Relaxed structures: P4/mmm NbIr(101) on Fm-3m La(111)

6 cells of NbIr(101) on 7 of La(111), with [1-3-1] along [2-31]; the film is strained by +2.5% and −0.5% in the plane and −0.9% along its normal. The learned potential PET-MAD placed the film on the substrate, for up to three pairs of terminations. DFT then relaxed up to 6 Å on each side of the interface, with the rest of the substrate held and the rest of the film rigid, and the same atoms of each slab alone.

The interface (36 Ir, 28 La and 36 Nb atoms), relaxed in r2SCAN+rVV10:
100
Lattice="-1.8578 9.6535 0 -7.4313 -6.4357 0 0 0 35.84" pbc="T T F"
La -5.57 -3.228 6.572
La -7.428 -0.01 6.572
La -3.712 -0.01 6.572
La -9.286 3.208 6.572
La -5.57 3.208 6.572
La -1.854 3.208 6.572
La -3.712 6.426 6.572
La -7.425 -2.156 9.367
La -3.709 -2.156 9.367
La -5.567 1.062 9.367
La -1.851 1.062 9.367
La -7.425 4.279 9.367
La -3.709 4.279 9.367
La -1.851 7.497 9.367
La -7.426 -6.384 12.334
La -3.729 6.436 12.327
La -5.555 3.173 12.357
La -5.46 -3.07 12.468
La -7.437 0.015 12.529
La -3.617 0.113 12.507
La -1.748 3.303 12.578
La -1.754 -1.011 15.33
La -5.535 5.484 15.295
La -7.6 2.179 15.384
La -2.006 5.415 15.397
La -7.188 -4.296 15.505
La -5.602 -0.903 15.542
La -3.77 2.368 15.527
Ir -9.124 3.162 17.941
Ir -3.592 4.219 17.916
Ir -2.635 6.937 17.851
Ir -6.189 -3.854 18.043
Ir -4.615 1.481 17.978
Nb -8.175 -1.838 18.082
Ir -5.359 -1.202 18.15
Nb -2.594 -0.473 18.139
Nb -7.39 0.854 18.142
Nb -1.688 2.087 18.078
Nb -6.303 3.64 18.07
Nb -5.282 6.454 18.132
Nb -3.401 2.668 20.232
Nb -2.469 5.346 20.225
Ir -8.013 -3.261 20.295
Ir -7.106 -0.569 20.309
Nb -4.324 -0.003 20.331
Ir -1.518 0.511 20.317
Ir -6.185 2.119 20.292
Nb -8.063 4.224 20.299
Ir -5.251 4.789 20.261
Ir -4.306 7.473 20.301
Nb -1.576 8.031 20.28
Nb -5.275 -2.732 20.364
Nb -7.711 -4.863 22.572
Nb -6.782 -2.182 22.572
Ir -3.995 -1.646 22.572
Ir -8.64 -0.037 22.572
Nb -5.853 0.499 22.572
Ir -3.066 1.036 22.572
Ir -7.711 2.645 22.572
Nb -4.924 3.181 22.572
Ir -2.138 3.717 22.572
Ir -6.782 5.326 22.572
Nb -3.995 5.863 22.572
Nb -3.066 8.544 22.572
Ir -6.567 -3.758 24.845
Nb -3.78 -3.222 24.845
Ir -5.638 -1.077 24.845
Nb -2.851 -0.54 24.845
Ir -0.064 -0.004 24.845
Nb -7.496 1.068 24.845
Ir -4.709 1.605 24.845
Nb -1.922 2.141 24.845
Nb -6.567 3.75 24.845
Ir -3.78 4.286 24.845
Nb -0.993 4.823 24.845
Ir -2.851 6.968 24.845
Nb -6.389 -5.322 27.091
Nb -5.46 -2.64 27.091
Nb -4.531 0.041 27.091
Nb -3.602 2.723 27.091
Nb -2.673 5.404 27.091
Nb -1.744 8.086 27.091
Ir -2.627 -2.118 27.206
Ir -7.271 -0.509 27.206
Ir -1.698 0.563 27.206
Ir -6.342 2.172 27.206
Ir -0.769 3.245 27.206
Ir -5.413 4.854 27.206
Ir -6.148 -3.911 29.326
Ir -5.219 -1.229 29.326
Ir -4.29 1.452 29.326
Ir -8.935 3.061 29.326
Ir -3.362 4.134 29.326
Ir -2.433 6.815 29.326
Nb -7.993 -1.755 29.429
Nb -2.42 -0.682 29.429
Nb -7.064 0.926 29.429
Nb -1.491 1.999 29.429
Nb -6.135 3.608 29.429
Nb -5.207 6.289 29.429

The strained slab of P4/mmm NbIr(101) alone (36 Ir and 36 Nb atoms), relaxed in r2SCAN+rVV10:
72
Lattice="-1.8578 9.6535 0 -7.4313 -6.4357 0 0 0 25.6" pbc="T T F"
Nb -7.765 -2.175 7.058
Nb -2.182 -1.074 7.058
Nb -6.838 0.504 7.057
Nb -1.257 1.598 7.057
Nb -5.906 3.194 7.053
Nb -4.973 5.888 7.056
Ir -5.854 -4.331 7.231
Ir -4.929 -1.647 7.237
Ir -4.013 1.039 7.248
Ir -8.645 2.641 7.236
Ir -2.152 6.4 7.247
Ir -3.091 3.723 7.253
Ir -2.869 -2.357 9.288
Ir -7.519 -0.748 9.293
Ir -1.946 0.326 9.294
Ir -6.585 1.932 9.287
Ir -1.02 3.008 9.297
Ir -5.655 4.613 9.285
Nb -6.572 -5.575 9.446
Nb -5.647 -2.907 9.447
Nb -4.718 -0.233 9.451
Nb -3.786 2.456 9.456
Nb -2.852 5.151 9.456
Nb -1.922 7.839 9.451
Ir -5.405 -4.483 11.662
Nb -7.263 -2.338 11.662
Ir -4.476 -1.802 11.662
Nb -1.69 -1.265 11.662
Nb -6.334 0.344 11.662
Ir -3.547 0.88 11.662
Nb -0.761 1.416 11.662
Ir -8.192 2.489 11.662
Nb -5.405 3.025 11.662
Ir -2.619 3.562 11.662
Nb -4.476 5.707 11.662
Ir -1.69 6.243 11.662
Ir -7.048 -3.914 13.935
Nb -4.261 -3.378 13.935
Ir -6.119 -1.233 13.935
Nb -3.332 -0.696 13.935
Ir -0.545 -0.16 13.935
Nb -7.977 0.913 13.935
Ir -5.19 1.449 13.935
Nb -2.403 1.985 13.935
Nb -7.048 3.594 13.935
Ir -4.261 4.13 13.935
Nb -1.474 4.667 13.935
Ir -3.332 6.812 13.935
Nb -6.87 -5.478 16.181
Nb -5.941 -2.796 16.181
Nb -5.012 -0.115 16.181
Nb -4.083 2.567 16.181
Nb -3.155 5.248 16.181
Nb -2.226 7.93 16.181
Ir -3.108 -2.274 16.296
Ir -7.752 -0.665 16.296
Ir -2.179 0.408 16.296
Ir -6.823 2.016 16.296
Ir -1.25 3.089 16.296
Ir -5.895 4.698 16.296
Ir -6.629 -4.067 18.416
Ir -5.7 -1.385 18.416
Ir -4.772 1.296 18.416
Ir -3.843 3.978 18.416
Ir -2.914 6.659 18.416
Ir -1.985 9.341 18.416
Nb -2.901 -0.838 18.519
Nb -7.545 0.771 18.519
Nb -1.972 1.843 18.519
Nb -6.617 3.452 18.519
Nb -1.043 4.525 18.519
Nb -5.688 6.134 18.519
